Relaxed structures: MnPd5As

One point defect at a time was put into MnPd5As: Pd vacancy (11-fold site); Mn interstitial. The perfect cell has 28 atoms. Its lattice was held, and the atoms relaxed.

A neutral Pd vacancy (11-fold site) in MnPd5As (P4/mmm), 28-atom cell, spin-polarized, relaxed in r2SCAN:
27
Lattice="0 7.9291 0 -7.9291 0 0 3.9646 3.9646 6.9322" pbc="T T T"
Pd -5.997 1.982 0.027
Pd -1.933 1.982 0.027
Mn -3.965 3.958 0.017
Pd -5.949 5.947 0.005
Pd -1.98 5.947 0.005
Mn -3.965 7.936 0.017
Pd 0 5.947 1.94
Pd -3.965 1.982 1.951
Pd -5.99 3.931 1.962
Pd -1.939 3.931 1.962
Pd -3.965 5.947 1.969
Pd -5.99 7.963 1.962
Pd -1.939 7.963 1.962
As -1.95 1.982 3.442
As 1.95 1.982 3.442
As -1.966 5.947 3.465
As 1.966 5.947 3.465
Pd -3.965 9.911 4.935
Pd -1.979 3.964 4.976
Pd 1.979 3.964 4.976
Pd -3.965 5.947 4.967
Pd 0 5.947 5.003
Pd -1.979 7.93 4.976
Pd 1.979 7.93 4.976
Pd 0 9.911 4.976
Mn -3.965 3.966 6.919
Mn -3.965 7.928 6.919

A neutral Pd vacancy (11-fold site) in MnPd5As (P4/mmm), 28-atom cell, spin-polarized, relaxed in PBEsol:
27
Lattice="0 7.8607 0 -7.8607 0 0 3.9304 3.9304 6.8538" pbc="T T T"
Mn -3.93 0.01 0.016
Pd -5.957 1.965 0.029
Pd -1.904 1.965 0.029
Mn -3.93 3.921 0.016
Pd -5.901 5.896 0.005
Pd -1.959 5.896 0.005
Pd -3.93 1.965 1.917
Pd -5.937 3.902 1.928
Pd -1.924 3.902 1.928
Pd -3.93 5.896 1.933
Pd 0 5.896 1.91
Pd -5.937 7.889 1.928
Pd -1.924 7.889 1.928
As -1.919 1.965 3.396
As 1.919 1.965 3.396
As -1.948 5.896 3.427
As 1.948 5.896 3.427
Pd -1.962 3.928 4.93
Pd 1.962 3.928 4.93
Pd -3.93 5.896 4.916
Pd -1.962 7.863 4.93
Pd 1.962 7.863 4.93
Pd -3.93 9.826 4.884
Pd 0 9.826 4.944
Pd 0 5.896 4.966
Mn -3.93 3.928 6.837
Mn -3.93 7.863 6.837

A neutral Pd vacancy (11-fold site) in MnPd5As (P4/mmm), 28-atom cell, spin-polarized, relaxed in r2SCAN+rVV10:
27
Lattice="0 7.894 0 -7.894 0 0 3.947 3.947 6.9038" pbc="T T T"
Pd -5.974 1.973 0.028
Pd -1.92 1.973 0.028
Mn -3.947 3.94 0.019
Pd -5.924 5.92 0.004
Pd -1.97 5.92 0.004
Mn -3.947 7.901 0.019
Pd -3.947 1.973 1.944
Pd 0 5.92 1.931
Pd -5.967 3.914 1.952
Pd -1.927 3.914 1.952
Pd -3.947 5.92 1.959
Pd -5.967 7.927 1.952
Pd -1.927 7.927 1.952
As -1.931 1.973 3.423
As 1.931 1.973 3.423
As -1.957 5.92 3.452
As 1.957 5.92 3.452
Pd -3.947 5.92 4.945
Pd -3.947 9.867 4.911
Pd -1.971 3.946 4.957
Pd 1.971 3.946 4.957
Pd 0 5.92 4.988
Pd -1.971 7.895 4.957
Pd 1.971 7.895 4.957
Pd 0 9.867 4.961
Mn -3.947 3.949 6.891
Mn -3.947 7.892 6.891

A neutral Mn interstitial in MnPd5As (P4/mmm), 28-atom cell, spin-polarized, relaxed in r2SCAN:
{"group": "I4/mmm", "cell": {"a": 7.929, "c": 13.864}, "sites": [["As", "8h", 0.245, 0.245, 0], ["Mn", "2b", 0, 0, 0.5], ["Mn", "4d", 0, 0.5, 0.25], ["Mn", "4e", 0, 0, 0.2515], ["Pd", "8f", 0.25, 0.25, 0.25], ["Pd", "16n", 0, 0.2483, 0.1108], ["Pd", "16n", 0, 0.2575, 0.3882]]}

A neutral Mn interstitial in MnPd5As (P4/mmm), 28-atom cell, spin-polarized, relaxed in PBEsol:
{"group": "I4/mmm", "cell": {"a": 7.861, "c": 13.708}, "sites": [["As", "8h", 0.2455, 0.2455, 0], ["Mn", "2b", 0, 0, 0.5], ["Mn", "4d", 0, 0.5, 0.25], ["Mn", "4e", 0, 0, 0.251], ["Pd", "8f", 0.25, 0.25, 0.25], ["Pd", "16n", 0, 0.2484, 0.1115], ["Pd", "16n", 0, 0.2567, 0.3875]]}

A neutral Mn interstitial in MnPd5As (P4/mmm), 28-atom cell, spin-polarized, relaxed in r2SCAN+rVV10:
{"group": "I4/mmm", "cell": {"a": 7.894, "c": 13.808}, "sites": [["As", "8h", 0.2451, 0.2451, 0], ["Mn", "2b", 0, 0, 0.5], ["Mn", "4d", 0, 0.5, 0.25], ["Mn", "4e", 0, 0, 0.2516], ["Pd", "8f", 0.25, 0.25, 0.25], ["Pd", "16n", 0, 0.2482, 0.1109], ["Pd", "16n", 0, 0.2577, 0.3881]]}
